Relaxed surfaces of Mo2O3 (Ia-3)

Miller indices refer to the conventional cell with roughly a = 9.9 Å. A slab's termination, or an adsorbate's site, needn't be the most stable one. Unless it was free, the lattice is the bulk crystal's, which may come from another functional.

A (111) slab (64 Mo and 96 O atoms), relaxed in r2SCAN+U:
160
Lattice="14.0334 0 0 7.0163 12.2991 0 0 0 25.3396" pbc="T T F"
O 6.872 10.18 7.448
O 12.253 0.804 7.623
O 1.667 0.898 7.551
O 15.472 6.863 7.744
O 10.248 9.909 7.671
O 8.88 7.172 7.788
O 12.158 7.22 7.827
O 8.904 0.58 7.883
O 3.206 3.841 7.861
O 14.143 9.85 7.863
O 14.371 3.797 7.976
O 17.39 10.438 7.953
Mo 3.423 5.991 8.117
Mo 13.748 5.853 8.155
Mo 15.908 8.847 8.169
Mo 12.134 9.298 8.216
Mo 13.945 11.994 8.176
Mo 7.002 12.09 8.311
Mo 10.519 6.098 8.407
Mo 8.447 9.157 8.416
Mo 19.208 9.399 8.413
Mo 10.242 11.915 8.355
Mo 1.776 2.573 8.533
Mo 12.59 2.729 8.489
Mo 17.739 12.272 8.531
Mo 8.687 2.429 8.635
Mo 4.909 3.145 8.67
Mo 7.384 6.14 8.655
O 6.638 1.845 8.792
O 8.902 4.603 8.81
O 5.433 5.237 8.798
O 12.053 4.65 8.936
O 17.814 7.97 8.916
O 6.664 8.104 9.14
O 12.069 11.308 9.051
O 3.606 1.512 9.177
O 10.725 2.124 9.186
O 8.609 11.118 9.319
O 14.057 1.641 9.427
O 19.438 11.205 9.387
O 14.041 6.061 10.167
O 12.477 8.839 10.202
O 15.631 8.916 10.194
O 10.461 6.224 10.476
O 1.911 3.058 10.591
O 17.249 5.667 10.607
O 8.976 8.683 10.627
O 17.286 12.111 10.572
O 8.517 2.608 10.692
O 5.165 3.119 10.714
O 7.289 5.841 10.694
O 14.401 11.932 10.668
Mo 6.681 1.589 10.983
Mo 9.021 4.685 10.987
Mo 5.221 5.22 10.994
Mo 12.271 5.16 11.025
Mo 17.293 7.766 10.99
Mo 12.636 10.845 11.066
Mo 7.043 7.953 11.222
Mo 3.512 1.796 11.269
Mo 10.496 1.838 11.26
Mo 14.08 7.918 11.256
Mo 10.833 8.087 11.421
Mo 8.808 10.669 11.391
Mo 15.849 10.722 11.448
Mo 19.062 11.23 11.447
Mo 14.323 1.946 11.488
Mo 15.523 5.004 11.456
O 1.885 0.466 11.732
O 6.747 10.027 11.705
O 5.064 0.436 11.826
O 12.426 1.073 11.792
O 10.824 3.864 11.84
O 5.12 7.208 11.826
O 17.677 9.653 11.928
O 13.684 3.956 11.993
O 10.846 10.158 11.976
O 12.471 6.924 12.286
O 15.7 6.98 12.297
O 14.107 9.785 12.306
O 6.959 1.944 13.033
O 5.366 4.75 13.042
O 8.596 4.805 13.054
O 7.382 7.774 13.347
O 10.22 1.572 13.364
O 3.389 2.077 13.412
O 15.946 4.521 13.514
O 10.243 7.865 13.499
O 8.641 10.657 13.547
O 16.003 11.293 13.514
O 14.319 1.702 13.635
O 19.182 11.264 13.607
Mo 2.004 0.499 13.893
Mo 5.217 1.007 13.892
Mo 12.258 1.061 13.949
Mo 10.233 3.643 13.918
Mo 5.544 6.726 13.884
Mo 6.743 9.784 13.851
Mo 6.986 3.812 14.084
Mo 14.023 3.776 14.118
Mo 10.57 9.892 14.079
Mo 17.554 9.934 14.071
Mo 8.43 0.885 14.274
Mo 3.773 3.964 14.349
Mo 15.846 6.509 14.346
Mo 8.795 6.57 14.315
Mo 12.046 7.045 14.352
Mo 14.385 10.14 14.357
O 13.777 5.889 14.646
O 15.901 8.611 14.626
O 12.549 9.122 14.648
O 12.091 3.047 14.712
O 3.817 6.063 14.733
O 5.122 8.672 14.748
O 13.681 12.097 14.671
O 10.796 11.918 14.767
O 10.606 5.506 14.864
O 5.435 2.814 15.146
O 8.589 2.891 15.137
O 7.025 5.669 15.172
O 7.01 10.088 15.913
O 1.629 0.525 15.953
O 12.458 0.612 16.02
O 14.402 3.625 16.199
O 10.341 9.605 16.153
O 17.46 10.218 16.162
O 8.997 0.422 16.288
O 3.252 3.76 16.424
O 9.013 7.079 16.404
O 15.633 6.492 16.541
O 12.164 7.126 16.53
O 14.428 9.885 16.548
Mo 13.682 5.59 16.685
Mo 16.158 8.584 16.67
Mo 12.379 9.3 16.705
Mo 5.257 9.157 16.807
Mo 10.343 11.757 16.808
Mo 1.858 2.331 16.927
Mo 12.619 2.573 16.924
Mo 10.547 5.632 16.932
Mo 8.477 9 16.851
Mo 7.047 11.938 17.028
Mo 17.841 12.114 16.984
Mo 8.932 2.431 17.124
Mo 5.159 2.883 17.171
Mo 3.609 5.738 17.223
Mo 7.318 5.877 17.184
Mo 14.138 12.034 17.163
O 3.677 1.292 17.386
O 6.695 7.933 17.364
O 6.924 1.879 17.477
O 8.908 4.509 17.513
O 17.86 7.889 17.478
O 12.163 11.149 17.456
O 12.186 4.558 17.552
O 5.595 4.866 17.596
O 10.819 1.82 17.669
O 8.814 10.925 17.716
O 19.399 10.831 17.789
O 14.194 1.55 17.892

A (332) slab (80 Mo and 120 O atoms), relaxed in r2SCAN+U with the first 80 atoms held:
200
Lattice="14.1597 0 0 0.1276 16.4816 0 0 0 26.1938" pbc="T T F"
Mo 12.218 3.975 11.002
O 12.112 15.731 10.982
O 5.376 16.275 11.006
Mo 7.113 0.767 11.147
Mo 1.85 3.508 11.103
O 13.976 12.799 11.094
O 8.845 15.778 11.107
O 0.115 4.701 11.185
O 5.257 7.701 11.167
O 8.524 7.732 11.182
O 3.296 5.128 11.341
O 10.723 13.223 11.3
Mo 3.296 0.635 11.367
Mo 10.376 0.635 11.367
O 10.157 4.529 11.433
O 3.424 12.624 11.392
O 6.604 13.051 11.548
Mo 13.639 0.503 11.586
O 12.034 1.974 11.626
O 6.904 4.953 11.639
O 12.356 10.021 11.551
O 1.463 10.051 11.566
Mo 4.87 14.244 11.631
O 1.344 1.477 11.728
Mo 8.661 13.777 11.731
O 8.768 2.021 11.751
Mo 1.627 13.757 11.773
O 4.969 10.279 11.991
Mo 12.501 14.003 12.137
Mo 10.7 11.255 12.196
O 3.054 15.215 12.291
O 13.626 7.137 12.352
Mo 6.9 11.116 12.432
Mo 13.98 11.116 12.432
O 0.174 15.095 12.512
O 10.747 7.017 12.572
Mo 1.3 8.229 12.727
Mo 3.101 10.977 12.667
O 8.832 11.953 12.873
O 4.906 3.729 13.113
O 12.33 4.274 13.136
Mo 5.139 8.455 13.133
Mo 12.174 8.475 13.091
O 6.77 0.798 13.224
O 1.639 3.777 13.238
Mo 8.931 7.988 13.233
Mo 14.194 5.247 13.277
O 7.197 9.181 13.316
O 1.445 12.211 13.313
O 12.338 12.181 13.297
O 3.517 1.221 13.431
O 10.377 0.622 13.523
Mo 3.297 5.115 13.497
Mo 10.377 5.115 13.497
O 10.377 9.608 13.471
O 3.078 9.009 13.563
O 13.558 1.05 13.678
Mo 6.56 4.983 13.717
O 5.277 14.5 13.682
O 8.544 14.531 13.697
Mo 11.823 2.242 13.761
O 4.956 6.454 13.756
O 13.985 9.432 13.77
Mo 1.455 1.775 13.862
Mo 8.581 1.755 13.904
O 8.425 5.956 13.858
O 1.689 6.501 13.881
O 12.05 14.759 14.122
Mo 5.295 2.001 14.268
Mo 3.622 15.735 14.327
O 10.007 3.213 14.422
O 6.548 11.617 14.482
O 7.128 3.093 14.643
Mo 6.902 15.596 14.562
Mo 13.982 15.596 14.562
O 3.669 11.497 14.703
Mo 10.182 15.456 14.798
Mo 8.381 12.708 14.857
O 1.753 16.433 15.003
Mo 5.095 12.955 15.221
O 1.4 0.998 7.508
O 12.211 1.192 7.504
O 4.973 1.342 7.918
Mo 13.94 2.164 8.248
Mo 6.818 2.36 8.213
O 10.745 14.5 8.303
O 13.767 14.652 8.297
Mo 2.969 1.932 8.524
Mo 10.748 2.392 8.451
O 8.862 2.939 8.674
Mo 1.312 15.795 8.695
Mo 12.213 15.972 8.715
O 12.379 3.389 8.949
O 5.045 11.339 8.922
O 12.46 11.752 8.881
Mo 5.292 16.123 8.933
O 1.489 3.17 9.045
O 1.722 11.331 8.988
O 7.229 0.04 9.083
O 7.018 8.384 9.077
Mo 0.104 12.813 9.058
Mo 9.103 15.383 9.094
O 10.276 0.587 9.245
O 3.092 0.012 9.327
Mo 3.38 12.512 9.317
Mo 10.652 12.698 9.29
O 13.745 8.629 9.448
O 3.592 8.771 9.351
O 13.848 0.525 9.469
O 5.218 5.616 9.511
Mo 6.559 12.474 9.547
O 5.046 13.995 9.48
O 8.701 5.686 9.622
O 10.576 8.23 9.6
Mo 12.003 9.763 9.563
O 8.548 13.376 9.598
O 1.842 14.004 9.64
Mo 1.653 9.336 9.651
Mo 8.734 9.282 9.872
Mo 5.445 9.493 9.913
O 12.041 5.914 10.157
Mo 3.66 6.835 10.228
O 10.155 10.789 10.151
O 6.56 2.64 10.274
Mo 6.906 6.636 10.255
Mo 13.887 6.766 10.35
O 7.265 10.664 10.406
O 3.664 2.531 10.506
Mo 10.194 6.511 10.528
Mo 8.406 3.768 10.554
O 1.733 7.458 10.76
Mo 5.097 4.036 10.904
O 12.001 8.235 15.227
O 5.253 8.763 15.272
Mo 12.231 12.954 15.284
O 13.882 5.302 15.365
O 8.705 8.216 15.4
Mo 1.864 12.436 15.373
O 5.156 0.172 15.451
O 8.374 0.182 15.45
O 10.599 5.755 15.523
Mo 7.108 9.724 15.461
O 0.11 13.621 15.472
O 3.369 5.126 15.587
Mo 3.275 9.609 15.647
O 3.319 14.096 15.621
Mo 10.388 9.564 15.652
O 10.158 13.494 15.704
O 1.211 2.485 15.84
O 12.221 2.621 15.812
O 6.456 5.52 15.837
Mo 4.689 6.765 15.783
O 1.351 10.467 15.786
Mo 8.52 6.137 15.93
Mo 13.683 9.495 15.904
O 12.07 10.95 15.873
O 6.925 13.933 15.904
Mo 1.522 6.278 16.025
O 8.78 10.947 15.97
O 4.888 2.8 16.226
Mo 12.44 6.475 16.245
O 2.986 7.639 16.386
Mo 10.578 3.812 16.533
O 0.161 7.568 16.519
Mo 2.933 3.349 16.576
O 13.618 16.052 16.59
Mo 6.899 3.497 16.661
Mo 13.81 3.652 16.759
O 10.762 15.974 16.795
Mo 1.132 0.728 17.081
Mo 12.04 1.012 17.096
O 8.641 4.517 17.095
O 1.468 4.752 17.236
O 4.893 12.77 17.35
Mo 8.824 0.542 17.417
Mo 4.986 0.924 17.352
O 12.351 13.355 17.404
O 3.01 1.493 17.53
O 10.241 2.018 17.504
O 12.196 4.788 17.464
O 1.736 12.741 17.535
Mo 0.171 14.235 17.457
O 7.045 1.647 17.56
O 6.974 9.659 17.565
O 3.61 10.246 17.641
O 10.434 9.673 17.717
Mo 10.268 14.08 17.704
Mo 3.338 14.229 17.693
O 13.745 1.881 17.919
O 13.627 10.299 17.899
Mo 5.461 10.875 17.902
Mo 11.781 11.271 17.899
Mo 6.608 14.019 17.922
Mo 8.698 10.889 18.056
O 8.446 15.017 18.084
O 1.676 15.385 18.107
O 4.99 15.453 18.062
Mo 1.476 10.725 18.182
O 7.121 12.111 18.479
O 10.119 12.26 18.642

A (110) slab (32 Mo and 48 O atoms), relaxed in r2SCAN+U with the first 33 atoms held:
80
Lattice="8.6435 0 0 2.9521 8.1264 0 0 0 27.606" pbc="T T F"
O 6.032 0.041 11.131
Mo 7.071 1.923 11.17
O 8.11 3.805 11.209
Mo 4.226 5.986 11.17
Mo 6.926 7.849 11.443
O 10.759 6.136 11.494
O 4.771 8.039 11.495
Mo 6.861 4.804 12.676
O 8.099 0.973 12.8
O 6.018 2.812 12.807
O 1.8 3.169 12.756
Mo 3.952 3.228 12.899
Mo 9.788 7.317 12.946
O 3.668 1.149 13.057
O 4.772 5.215 13.102
O 7.706 6.696 13.097
Mo 1.515 1.057 13.237
O 10.521 5.951 14.369
Mo 7.234 2.066 14.454
O 7.791 4.155 14.461
O 6.246 0.227 14.745
Mo 9.92 3.918 14.709
O 4.951 7.61 14.674
Mo 7.075 7.982 14.709
O 3.407 3.682 14.958
Mo 3.963 5.771 14.965
O 9.32 1.885 15.05
Mo 9.683 6.78 16.182
O 3.491 1.141 16.322
O 6.425 2.622 16.317
O 7.53 6.688 16.362
Mo 1.409 0.52 16.473
Mo 7.245 4.609 16.52
O 4.843 1.828 7.38
O 5.132 8.032 7.494
O 6.748 5.921 7.722
Mo 4.774 5.958 7.747
O 8.108 3.363 7.82
Mo 10.054 3.947 7.832
O 3.467 4.443 7.771
Mo 7.23 7.987 7.759
O 9.345 7.856 7.865
Mo 6.83 1.692 7.981
Mo 4.017 2.79 9.058
O 9.376 5.263 9.231
O 1.881 2.652 9.307
Mo 7.293 4.614 9.298
O 3.643 6.709 9.253
Mo 1.545 0.564 9.372
O 6.069 2.896 9.528
O 3.706 0.686 9.587
O 8.148 0.98 9.615
Mo 10.222 7.167 9.644
O 3.682 3.937 10.845
O 6.338 5.847 10.798
Mo 1.529 4.138 10.932
O 5.18 5.008 16.594
O 3.097 6.866 16.625
Mo 4.363 3.018 16.72
O 9.391 4.668 16.668
O 9.106 1.691 17.927
O 9.327 7.982 17.892
Mo 7.202 8.122 17.989
O 3.061 4.004 18.153
Mo 6.968 1.837 18.285
Mo 4.133 5.895 18.273
O 5.162 7.766 18.262
Mo 9.653 3.702 18.56
O 7.508 3.854 18.556
O 4.859 2.028 18.659
Mo 0.849 0.651 19.676
O 5.183 4.822 19.815
O 3.103 6.878 19.786
O 7.563 7.222 19.836
Mo 9.718 7.18 19.777
Mo 3.745 3.221 19.886
O 9.265 5.237 19.885
Mo 7.1 5.323 19.873
O 7.509 1.056 20.124
O 1.906 2.457 20.095
